Relaxed point defects in CdHgSTe (Pmc21)

Each is one defect in a periodic cell, named by the atoms that it adds and removes. Nearby atoms may have rearranged, and its site needn't be the most stable one. Unless it was free, the lattice is the bulk crystal's, which may come from another functional.

One Cd vacancy (Cd15Hg16S16Te16), relaxed in r2SCAN+rVV10:
63
Lattice="-8.7937 7.5208 7.1879 0 0 -14.3757 -17.5874 0 0" pbc="T T T"
S -17.604 1.166 -11.935
S -8.791 1.235 -11.702
S -13.211 1.254 -11.701
S -4.361 1.26 -11.662
Hg -19.598 2.434 -11.034
Hg -11.021 2.402 -11.034
Hg -6.566 2.405 -10.951
Hg -15.594 2.152 -10.879
Te -19.733 2.38 -8.194
Te -10.984 2.429 -8.153
Te -15.32 2.451 -8.104
Te -6.64 2.491 -8.111
S -21.753 6.23 -8.124
S -17.603 6.323 -8.117
S -13.43 6.393 -8.099
Hg -6.417 5.19 -7.442
Hg -11.734 4.874 -7.153
Hg -19.658 4.976 -7.248
Hg -15.584 5.091 -7.176
Cd -4.378 1.164 -7.067
Cd -13.137 1.045 -6.971
Cd -17.53 1.092 -7.032
Cd -8.822 1.1 -6.953
Te -6.595 5.121 -4.588
S -13.188 1.226 -4.459
S -4.432 1.219 -4.526
S -17.633 1.356 -4.546
Te -19.728 5.039 -4.456
Te -10.951 5.066 -4.503
S -8.783 1.22 -4.435
Te -15.343 5.015 -4.375
Hg -6.581 2.472 -3.751
Hg -10.999 2.376 -3.683
Hg -15.418 2.33 -3.504
Hg -19.936 2.379 -3.503
Cd -21.952 6.442 -3.519
Cd -8.751 6.552 -3.47
Cd -17.544 6.472 -3.398
Cd -13.127 6.483 -3.423
S -22.069 6.322 -0.965
Te -6.599 2.418 -0.927
Te -11.123 2.493 -0.857
S -17.712 6.319 -0.878
S -13.175 6.311 -0.874
S -8.831 6.311 -0.94
Te -15.836 1.69 -0.809
Te -19.496 2.224 -0.79
Hg -20.213 4.782 -0.258
Hg -6.685 5.096 -0.177
Hg -10.944 5.155 0.045
Hg -15.48 5.744 0.001
Cd -13.269 0.965 0.144
Cd -8.865 1.118 0.131
Cd -4.306 1.185 0.175
Te -15.313 4.928 2.647
Te -19.71 5.107 2.556
Te -6.523 5.099 2.64
Te -10.863 5.171 2.851
Cd -21.866 6.409 3.736
Cd -17.477 6.377 3.705
Cd -13.216 6.436 3.729
Cd -8.591 6.637 3.731
S -25.728 7.032 6.232
